Relaxed structures: P21/c Co2Al9(101) on P21/m V2O5(001)

1 cell of Co2Al9(101) on 3 of V2O5(001), with [010] along [100]; the film is strained by +0.5% and −2.1% in the plane and +0.7% along its normal. The learned potential PET-MAD placed the film on the substrate, for up to three pairs of terminations. DFT then relaxed up to 6 Å on each side of the interface, with the rest of the substrate held and the rest of the film rigid, and the same atoms of each slab alone.

The interface (45 Al, 10 Co, 90 O and 36 V atoms), relaxed in r2SCAN+rVV10:
181
Lattice="0 6.2482 0 -10.6471 0 0 0 0 48" pbc="T T F"
O -7.982 1.88 7.441
O -4.433 1.88 7.441
O -0.884 1.88 7.441
O -7.987 5.883 8.822
O -4.438 5.883 8.822
O -0.889 5.883 8.822
V -7.984 1.484 8.945
V -4.435 1.484 8.945
V -0.886 1.484 8.945
O -9.762 1.509 9.557
O -6.213 1.509 9.557
O -2.664 1.509 9.557
O -7.988 3.382 9.687
O -4.439 3.382 9.687
O -0.889 3.382 9.687
V -7.988 4.907 10.243
V -4.439 4.907 10.243
V -0.89 4.907 10.243
O -9.762 5.21 10.704
O -6.213 5.21 10.704
O -2.664 5.21 10.704
O -7.989 0.82 11.185
O -4.439 0.82 11.185
O -0.89 0.82 11.185
V -9.764 1.134 11.631
V -6.215 1.134 11.631
V -2.665 1.134 11.631
O -9.762 2.663 12.16
O -6.213 2.663 12.16
O -2.664 2.663 12.16
O -7.988 4.529 12.332
O -4.439 4.529 12.332
O -0.89 4.529 12.332
V -9.763 4.567 12.936
V -6.214 4.567 12.936
V -2.665 4.567 12.936
O -9.76 0.152 13.062
O -6.211 0.152 13.062
O -2.662 0.152 13.062
O -7.985 1.953 14.433
O -4.436 1.953 14.433
O -0.887 1.953 14.433
O -9.76 4.147 14.443
O -6.211 4.147 14.443
O -2.662 4.147 14.443
O -7.985 5.948 15.814
O -4.436 5.948 15.814
O -0.887 5.948 15.814
V -7.985 1.554 15.958
V -4.436 1.554 15.958
V -0.887 1.554 15.958
O -9.76 1.559 16.558
O -6.211 1.559 16.558
O -2.662 1.559 16.558
O -7.985 3.425 16.712
O -4.436 3.425 16.712
O -0.887 3.425 16.712
V -7.985 4.974 17.243
V -4.436 4.974 17.243
V -0.887 4.974 17.243
O -9.76 5.287 17.714
O -6.211 5.287 17.714
O -2.662 5.287 17.714
O -7.985 0.85 18.158
O -4.436 0.85 18.158
O -0.887 0.85 18.158
V -9.76 1.163 18.629
V -6.211 1.163 18.629
V -2.662 1.163 18.629
O -9.76 2.712 19.16
O -6.211 2.712 19.16
O -2.662 2.712 19.16
O -7.985 4.577 19.314
O -4.436 4.577 19.314
O -0.887 4.577 19.314
V -9.76 4.583 19.914
V -6.211 4.583 19.914
V -2.662 4.583 19.914
O -9.76 0.189 20.058
O -6.211 0.189 20.058
O -2.662 0.189 20.058
O -7.985 1.99 21.429
O -4.436 1.99 21.429
O -0.887 1.99 21.429
O -9.76 4.184 21.439
O -6.211 4.184 21.439
O -2.662 4.184 21.439
O -8.001 5.962 22.749
O -4.484 5.95 22.824
O -0.839 5.968 22.905
V -7.98 1.721 22.959
V -4.434 1.706 22.959
V -0.894 1.669 22.952
O -6.213 1.523 23.589
O -9.751 1.569 23.603
O -2.671 1.552 23.598
O -4.478 3.44 23.706
O -0.859 3.425 23.707
O -7.978 3.453 23.678
V -7.982 5.067 24.114
V -4.49 5.039 24.185
V -0.847 4.987 24.257
O -2.7 5.167 24.751
O -9.663 5.163 24.887
O -6.276 5.155 24.889
O -7.99 0.746 25.203
O -4.436 0.722 25.249
O -0.88 0.748 25.237
V -9.753 1.142 25.524
V -2.664 1.068 25.574
V -6.222 1.179 25.571
O -6.261 2.69 26.14
O -2.641 2.641 26.2
O -9.757 2.67 26.243
O -0.896 4.556 26.327
V -2.7 4.453 26.547
O -4.432 4.523 26.575
V -9.746 4.471 26.778
V -6.244 4.676 26.836
O -8.027 4.464 27.004
O -6.219 0.139 27.144
O -2.615 0.112 27.203
O -9.737 0.19 27.168
O -5.92 3.811 28.542
O -10.439 4.144 28.616
Al -9.504 1.025 28.693
O -2.603 4.204 28.691
Al -1.167 3.021 28.936
Al -2.341 6.178 28.926
Al -4.383 4.118 29.453
Al -6.96 2.805 29.659
Al -5.042 0.587 30.037
Co -9.499 2.918 30.034
Al -10.244 5.244 30.113
Co -0.768 1.121 30.238
Al -7.627 6.2 30.264
Al -2.858 1.878 30.812
Co -4.931 2.704 31.333
Al -8.35 3.891 31.651
Al -0.605 3.116 31.809
Al -5.864 4.886 31.797
Al -9.444 1.231 31.852
Al -3.273 4.256 32.192
Al -1.529 0.133 32.316
Al -6.83 1.725 32.48
Al -4.258 0.752 32.737
Co -7.865 5.872 32.815
Al -10.002 5.142 33.327
Co -1.474 4.336 33.737
Al -5.032 3.166 33.824
Al -2.448 2.154 34.112
Al -7.809 3.776 34.191
Al -10.506 2.684 34.517
Al -6.059 5.805 34.451
Al -8.758 0.643 34.806
Al -3.438 5.318 34.842
Al -0.855 0.024 35.134
Co -4.406 1.236 35.161
Al -6.548 1.979 35.63
Co -8.708 2.677 36.141
Al -1.671 3.9 36.219
Al -4.362 3.337 36.546
Al -9.692 4.841 36.51
Al -2.652 1.238 36.809
Al -7.062 4.363 36.856
Al -5.236 0.087 37.052
Al -10.637 1.681 37.147
Al -7.96 0.742 37.499
Co -0.994 5.789 37.651
Al -3.095 5.145 38.334
Co -5.243 4.439 38.533
Al -8.872 3.065 38.611
Al -0.891 3.65 38.891
Al -6.331 2.462 39.026
Al -3.712 2.629 39.164
Al -9.782 5.821 39.159
Al -1.638 1.023 39.418
Al -7.285 5.092 39.553
Al -5.135 0.287 39.766
Co -8.028 1.069 39.834
Al -10.081 1.883 40.621

The strained slab of P21/c Co2Al9(101) alone (45 Al and 10 Co atoms), relaxed in r2SCAN+rVV10:
55
Lattice="0 6.2482 0 -10.6471 0 0 0 0 25.6" pbc="T T F"
Al -9.245 1.203 6.944
Al -1.011 3.269 7.041
Al -4.827 4.399 7.54
Al -2.387 5.666 7.634
Al -7.7 5.397 7.731
Al -7.087 2.742 7.833
Co -9.505 3.191 8.016
Al -10.393 5.354 8.026
Al -5.347 0.665 8.199
Co -0.757 1.215 8.227
Al -2.934 2.038 8.499
Co -5.028 2.731 9.284
Al -9.402 1.244 9.712
Al -0.666 3.151 9.804
Al -8.472 3.869 9.837
Al -5.969 4.904 9.904
Al -3.251 4.356 9.995
Al -1.601 0.264 10.277
Al -6.868 1.787 10.59
Al -4.234 0.849 10.694
Co -7.913 5.918 10.832
Al -10.08 5.276 11.311
Co -1.521 4.425 11.731
Al -4.98 3.267 11.806
Al -2.447 2.244 12.099
Al -7.83 3.925 12.268
Al -6.076 5.899 12.44
Al -10.523 2.779 12.506
Al -8.775 0.738 12.794
Al -3.455 5.412 12.83
Al -0.872 0.118 13.123
Co -4.423 1.33 13.15
Al -6.565 2.073 13.619
Co -8.726 2.772 14.13
Al -1.688 3.995 14.208
Al -4.38 3.432 14.534
Al -9.709 4.936 14.498
Al -2.669 1.332 14.798
Al -7.08 4.458 14.845
Al -5.253 0.182 15.04
Al -0.008 1.775 15.136
Al -7.978 0.837 15.488
Co -1.011 5.884 15.639
Al -3.112 5.24 16.322
Co -5.26 4.533 16.522
Al -8.889 3.16 16.6
Al -0.908 3.744 16.88
Al -6.348 2.556 17.015
Al -9.799 5.915 17.148
Al -3.729 2.723 17.152
Al -1.655 1.118 17.406
Al -7.302 5.186 17.541
Al -5.153 0.382 17.754
Co -8.045 1.164 17.822
Al -10.098 1.977 18.61

The interface (45 Al, 10 Co, 90 O and 36 V atoms), relaxed in r2SCAN+rVV10:
181
Lattice="0 6.2482 0 -10.6471 0 0 0 0 46.08" pbc="T T F"
O -7.982 1.88 6.839
O -4.433 1.88 6.839
O -0.884 1.88 6.839
O -7.987 5.883 8.22
O -4.438 5.883 8.22
O -0.889 5.883 8.22
V -7.984 1.484 8.343
V -4.435 1.484 8.343
V -0.886 1.484 8.343
O -9.762 1.509 8.955
O -6.213 1.509 8.955
O -2.664 1.509 8.955
O -7.988 3.382 9.085
O -4.439 3.382 9.085
O -0.889 3.382 9.085
V -7.988 4.907 9.641
V -4.439 4.907 9.641
V -0.89 4.907 9.641
O -9.762 5.21 10.102
O -6.213 5.21 10.102
O -2.664 5.21 10.102
O -7.989 0.82 10.583
O -4.439 0.82 10.583
O -0.89 0.82 10.583
V -9.764 1.134 11.029
V -6.215 1.134 11.029
V -2.665 1.134 11.029
O -9.762 2.663 11.558
O -6.213 2.663 11.558
O -2.664 2.663 11.558
O -7.988 4.529 11.73
O -4.439 4.529 11.73
O -0.89 4.529 11.73
V -9.763 4.567 12.334
V -6.214 4.567 12.334
V -2.665 4.567 12.334
O -9.76 0.152 12.46
O -6.211 0.152 12.46
O -2.662 0.152 12.46
O -7.985 1.953 13.831
O -4.436 1.953 13.831
O -0.887 1.953 13.831
O -9.76 4.147 13.841
O -6.211 4.147 13.841
O -2.662 4.147 13.841
O -7.985 5.948 15.212
O -4.436 5.948 15.212
O -0.887 5.948 15.212
V -7.985 1.554 15.356
V -4.436 1.554 15.356
V -0.887 1.554 15.356
O -9.76 1.559 15.956
O -6.211 1.559 15.956
O -2.662 1.559 15.956
O -7.985 3.425 16.11
O -4.436 3.425 16.11
O -0.887 3.425 16.11
V -7.985 4.974 16.641
V -4.436 4.974 16.641
V -0.887 4.974 16.641
O -9.76 5.287 17.113
O -6.211 5.287 17.113
O -2.662 5.287 17.113
O -7.985 0.85 17.556
O -4.436 0.85 17.556
O -0.887 0.85 17.556
V -9.76 1.163 18.027
V -6.211 1.163 18.027
V -2.662 1.163 18.027
O -9.76 2.712 18.558
O -6.211 2.712 18.558
O -2.662 2.712 18.558
O -7.985 4.577 18.712
O -4.436 4.577 18.712
O -0.887 4.577 18.712
V -9.76 4.583 19.312
V -6.211 4.583 19.312
V -2.662 4.583 19.312
O -9.76 0.189 19.456
O -6.211 0.189 19.456
O -2.662 0.189 19.456
O -7.985 1.99 20.827
O -4.436 1.99 20.827
O -0.887 1.99 20.827
O -9.76 4.184 20.837
O -6.211 4.184 20.837
O -2.662 4.184 20.837
O -0.891 5.984 22.134
O -8.015 5.947 22.211
O -4.34 5.958 22.285
V -7.977 1.711 22.357
V -4.414 1.672 22.35
V -0.866 1.743 22.361
O -9.75 1.543 23.003
O -6.186 1.541 22.982
O -2.627 1.57 23.032
O -7.988 3.438 23.112
O -4.383 3.429 23.112
O -0.867 3.47 23.071
V -0.865 5.089 23.494
V -8.006 5.042 23.574
V -4.348 4.995 23.636
O -6.191 5.211 24.158
O -9.809 5.138 24.286
O -2.539 5.16 24.32
O -7.986 0.675 24.626
O -0.868 0.707 24.631
O -4.387 0.749 24.652
V -6.184 0.971 24.901
V -9.748 1.07 24.975
V -2.628 1.129 24.965
O -9.717 2.651 25.584
O -2.588 2.692 25.618
O -6.37 2.587 25.726
O -4.417 4.528 25.805
O -7.93 4.629 25.99
V -9.678 4.385 26.127
V -6.183 4.744 26.065
V -2.687 4.449 26.176
O -9.748 0.19 26.608
O -0.89 4.387 26.608
O -2.701 0.237 26.732
O -5.992 0.331 26.754
Al -6.572 2.038 27.446
Co -4.357 0.895 27.752
O -5.943 3.821 27.905
O -9.525 4.383 28.051
O -2.927 4.088 28.184
Al -2.063 0.925 28.319
Al -0.858 4.092 28.416
Al -9.662 6.204 28.351
Co -8.74 2.789 28.595
Al -4.353 3.049 28.721
Al -6.842 4.406 29.383
Al -5.18 0.363 29.76
Al -7.744 1.036 29.829
Al -0.043 1.926 29.819
Al -2.975 5.125 29.799
Co -0.803 5.998 29.95
Co -4.968 4.459 30.899
Al -8.682 3.314 30.956
Al -6.035 2.393 31.361
Al -0.818 4.092 31.354
Al -9.544 5.946 31.438
Al -3.377 2.902 31.674
Al -1.713 0.716 31.889
Al -6.954 5.448 31.959
Al -4.321 0.129 32.252
Co -7.975 1.354 32.342
Al -10.15 2.082 32.749
Co -1.616 2.832 33.3
Al -5.154 4.018 33.346
Al -2.59 4.986 33.641
Al -7.912 3.388 33.688
Al -6.175 1.373 33.979
Al -10.622 4.493 34.045
Al -8.882 0.282 34.309
Al -3.567 1.852 34.33
Al -0.978 0.895 34.656
Co -4.532 5.941 34.704
Al -6.677 5.199 35.122
Al -1.796 3.272 35.71
Co -8.819 4.486 35.661
Al -9.812 2.342 36.011
Al -4.505 3.841 36.064
Al -2.773 5.933 36.339
Al -7.169 2.813 36.391
Al -5.415 0.767 36.658
Al -0.085 5.505 36.667
Al -8.135 0.165 36.984
Co -1.101 1.388 37.159
Al -3.214 2.062 37.731
Co -5.358 2.753 38.087
Al -9.021 4.09 38.172
Al -1.01 3.556 38.315
Al -6.456 4.836 38.436
Al -9.91 1.345 38.654
Al -3.815 4.524 38.72
Al -1.761 6.157 38.91
Al -7.373 1.958 39.011
Al -4.931 0.693 39.321

The strained slab of P21/c Co2Al9(101) alone (45 Al and 10 Co atoms), relaxed in r2SCAN+rVV10:
55
Lattice="0 6.2482 0 -10.6471 0 0 0 0 25.6" pbc="T T F"
Co -4.221 1.407 7.045
Al -6.462 2.119 7.034
Co -8.512 3.037 7.904
Al -0.819 3.887 7.938
Al -9.303 5.274 8.184
Al -2.216 1.505 8.382
Al -4.294 3.166 8.385
Al -6.832 4.501 8.578
Al -10.277 1.702 8.696
Al -5.154 0.432 8.856
Al -7.746 1.087 9.139
Co -0.7 5.956 9.211
Al -2.866 5.302 9.391
Co -4.961 4.594 10.101
Al -8.657 3.388 10.248
Al -5.992 2.447 10.61
Al -0.73 4.035 10.662
Al -3.301 2.905 10.922
Al -9.549 6.023 10.858
Al -1.608 0.812 11.154
Al -6.931 5.529 11.222
Al -4.302 0.25 11.505
Co -7.921 1.444 11.635
Al -10.084 2.165 12.074
Co -1.564 2.899 12.597
Al -5.103 4.108 12.601
Al -2.54 5.07 12.918
Al -7.862 3.472 12.965
Al -6.126 1.456 13.257
Al -10.573 4.577 13.323
Al -8.833 0.366 13.586
Al -3.518 1.936 13.607
Al -0.928 0.979 13.933
Co -4.482 6.025 13.981
Al -6.628 5.282 14.399
Co -8.769 4.57 14.938
Al -1.746 3.356 14.987
Al -9.763 2.426 15.289
Al -4.456 3.925 15.341
Al -2.723 6.017 15.617
Al -7.12 2.897 15.669
Al -5.365 0.85 15.935
Al -0.036 5.588 15.944
Al -8.085 0.248 16.261
Co -1.052 1.472 16.436
Al -3.164 2.145 17.008
Co -5.308 2.837 17.365
Al -8.972 4.174 17.449
Al -0.96 3.64 17.593
Al -6.406 4.92 17.713
Al -9.86 1.428 17.931
Al -3.765 4.608 17.998
Al -1.711 6.241 18.187
Al -7.323 2.042 18.288
Al -4.881 0.777 18.598

The interface (45 Al, 10 Co, 90 O and 36 V atoms), relaxed in r2SCAN+rVV10:
181
Lattice="0 6.2482 0 -10.6471 0 0 0 0 46.08" pbc="T T F"
O -7.982 1.88 6.995
O -4.433 1.88 6.995
O -0.884 1.88 6.995
O -7.987 5.883 8.377
O -4.438 5.883 8.377
O -0.889 5.883 8.377
V -7.984 1.484 8.499
V -4.435 1.484 8.499
V -0.886 1.484 8.499
O -9.762 1.509 9.112
O -6.213 1.509 9.112
O -2.664 1.509 9.112
O -7.988 3.382 9.241
O -4.439 3.382 9.241
O -0.889 3.382 9.241
V -7.988 4.907 9.797
V -4.439 4.907 9.797
V -0.89 4.907 9.797
O -9.762 5.21 10.258
O -6.213 5.21 10.258
O -2.664 5.21 10.258
O -7.989 0.82 10.74
O -4.439 0.82 10.74
O -0.89 0.82 10.74
V -9.764 1.134 11.186
V -6.215 1.134 11.186
V -2.665 1.134 11.186
O -9.762 2.663 11.714
O -6.213 2.663 11.714
O -2.664 2.663 11.714
O -7.988 4.529 11.886
O -4.439 4.529 11.886
O -0.89 4.529 11.886
V -9.763 4.567 12.49
V -6.214 4.567 12.49
V -2.665 4.567 12.49
O -9.76 0.152 12.617
O -6.211 0.152 12.617
O -2.662 0.152 12.617
O -7.985 1.953 13.987
O -4.436 1.953 13.987
O -0.887 1.953 13.987
O -9.76 4.147 13.998
O -6.211 4.147 13.998
O -2.662 4.147 13.998
O -7.985 5.948 15.368
O -4.436 5.948 15.368
O -0.887 5.948 15.368
V -7.985 1.554 15.512
V -4.436 1.554 15.512
V -0.887 1.554 15.512
O -9.76 1.559 16.112
O -6.211 1.559 16.112
O -2.662 1.559 16.112
O -7.985 3.425 16.267
O -4.436 3.425 16.267
O -0.887 3.425 16.267
V -7.985 4.974 16.798
V -4.436 4.974 16.798
V -0.887 4.974 16.798
O -9.76 5.287 17.269
O -6.211 5.287 17.269
O -2.662 5.287 17.269
O -7.985 0.85 17.712
O -4.436 0.85 17.712
O -0.887 0.85 17.712
V -9.76 1.163 18.183
V -6.211 1.163 18.183
V -2.662 1.163 18.183
O -9.76 2.712 18.715
O -6.211 2.712 18.715
O -2.662 2.712 18.715
O -7.985 4.577 18.869
O -4.436 4.577 18.869
O -0.887 4.577 18.869
V -9.76 4.583 19.469
V -6.211 4.583 19.469
V -2.662 4.583 19.469
O -9.76 0.189 19.613
O -6.211 0.189 19.613
O -2.662 0.189 19.613
O -7.985 1.99 20.984
O -4.436 1.99 20.984
O -0.887 1.99 20.984
O -9.76 4.184 20.994
O -6.211 4.184 20.994
O -2.662 4.184 20.994
O -8.034 6.017 22.311
V -4.471 1.639 22.495
V -0.819 1.605 22.491
V -7.999 1.757 22.518
O -4.435 6.025 22.565
O -0.802 5.986 22.606
O -6.253 1.578 23.209
O -2.628 1.552 23.172
O -8.031 3.465 23.226
O -9.73 1.544 23.287
O -4.388 3.408 23.323
O -0.858 3.385 23.271
V -8.038 5.086 23.649
V -4.439 4.946 23.901
V -0.787 4.883 23.907
O -6.314 5.146 24.376
O -9.677 5.155 24.546
O -2.554 5.322 24.549
O -7.995 0.616 24.911
V -2.611 1.013 24.86
O -4.461 0.805 24.993
V -6.305 1.023 25.062
O -0.888 1.068 25.105
V -9.742 1.135 25.222
O -9.486 2.677 25.859
O -4.336 4.679 25.904
O -5.96 2.658 25.961
O -0.87 4.361 25.969
O -3.01 2.432 26.097
V -2.619 4.167 26.21
V -6.104 4.57 26.2
V -9.688 4.395 26.516
Al -4.599 1.61 26.815
O -9.796 0.061 26.864
O -6.01 0.278 26.887
O -7.788 4.533 26.973
O -3.411 0.573 27.707
O -2.942 4.276 27.996
O -10.063 3.865 28.156
Co -6.666 1.178 28.435
O -5.566 4.434 28.44
Al -9.27 0.487 28.509
Al -7.265 5.099 28.664
Al -4.143 5.541 28.752
Al -2.226 1.083 28.998
Al -0.075 2.622 29.267
Al -5.422 2.865 29.452
Al -2.57 3.622 29.644
Al -8.074 2.429 29.867
Co -9.167 4.539 29.939
Al -0.639 5.325 30.311
Al -6.328 0.691 30.775
Co -2.795 5.84 30.801
Al -3.775 1.761 31.242
Al -9.157 0.225 31.335
Al -7.331 4.489 31.558
Al -1.176 1.317 31.713
Al -4.712 4.838 31.758
Al -10.053 3.395 31.898
Co -5.721 2.729 32.222
Al -2.111 3.97 32.255
Al -7.855 2.001 32.715
Al -2.99 0.066 33.272
Co -10.002 1.312 33.296
Al -5.675 0.717 33.649
Al -0.352 5.413 33.614
Al -3.938 2.732 33.941
Al -8.385 5.86 34.007
Al -1.324 2.257 34.263
Al -6.648 3.809 34.297
Al -9.369 3.185 34.629
Co -2.285 4.416 34.64
Al -4.428 5.144 35.13
Al -10.232 0.868 35.701
Co -6.582 5.832 35.655
Al -2.239 0.293 36.01
Al -7.579 1.73 36.124
Al -4.961 1.277 36.323
Al -0.547 4.414 36.286
Al -3.102 3.221 36.498
Al -8.529 4.873 36.557
Al -5.853 3.848 36.974
Co -9.54 2.765 37.174
Al -1.006 2.163 37.935
Co -3.135 1.356 37.992
Al -9.409 0.669 38.283
Al -4.264 5.628 38.305
Al -6.916 5.98 38.358
Al -1.622 5.783 38.624
Al -7.697 2.94 38.732
Al -10.06 4.386 38.832
Al -5.271 1.822 39.028
Al -3.248 3.439 39.218
Co -5.708 4.087 39.292

The strained slab of P21/c Co2Al9(101) alone (45 Al and 10 Co atoms), relaxed in r2SCAN+rVV10:
55
Lattice="0 6.2482 0 -10.6471 0 0 0 0 25.6" pbc="T T F"
Al -4.314 1.868 7.035
Al -9.193 0.27 7.849
Co -6.349 1.053 7.859
Al -7.076 5.07 8.127
Al -2.067 1.104 8.237
Al -10.614 2.605 8.534
Al -4.605 5.816 8.489
Al -8.036 2.465 8.614
Al -2.861 3.653 8.803
Al -5.507 3.05 9.055
Co -9.121 4.435 9.151
Al -0.613 5.165 9.249
Co -2.708 5.792 9.974
Al -6.396 0.738 10.186
Al -3.735 1.671 10.527
Al -9.139 0.127 10.579
Al -1.05 1.246 10.841
Al -7.303 4.367 10.798
Al -9.99 3.377 11.146
Al -4.682 4.87 11.157
Al -2.03 3.912 11.419
Co -5.657 2.693 11.56
Al -7.819 1.974 12.019
Al -2.853 0.036 12.527
Co -9.945 1.246 12.524
Al -5.601 0.667 12.889
Al -0.274 5.346 12.874
Al -3.864 2.683 13.181
Al -8.311 5.811 13.247
Al -1.251 2.208 13.503
Al -6.574 3.76 13.538
Al -9.296 3.135 13.869
Co -2.212 4.367 13.88
Al -4.355 5.094 14.371
Al -10.159 0.818 14.941
Co -6.508 5.782 14.895
Al -2.166 0.243 15.25
Al -7.506 1.68 15.364
Al -0.474 4.364 15.527
Al -4.887 1.228 15.563
Al -3.028 3.172 15.738
Al -8.456 4.824 15.797
Al -5.78 3.798 16.214
Co -9.466 2.715 16.414
Co -3.061 1.306 17.232
Al -0.933 2.113 17.175
Al -9.336 0.62 17.523
Al -4.191 5.579 17.545
Al -6.843 5.931 17.598
Al -1.549 5.734 17.864
Al -7.623 2.89 17.973
Al -9.987 4.336 18.073
Al -5.198 1.772 18.268
Al -3.175 3.389 18.458
Co -5.635 4.038 18.532
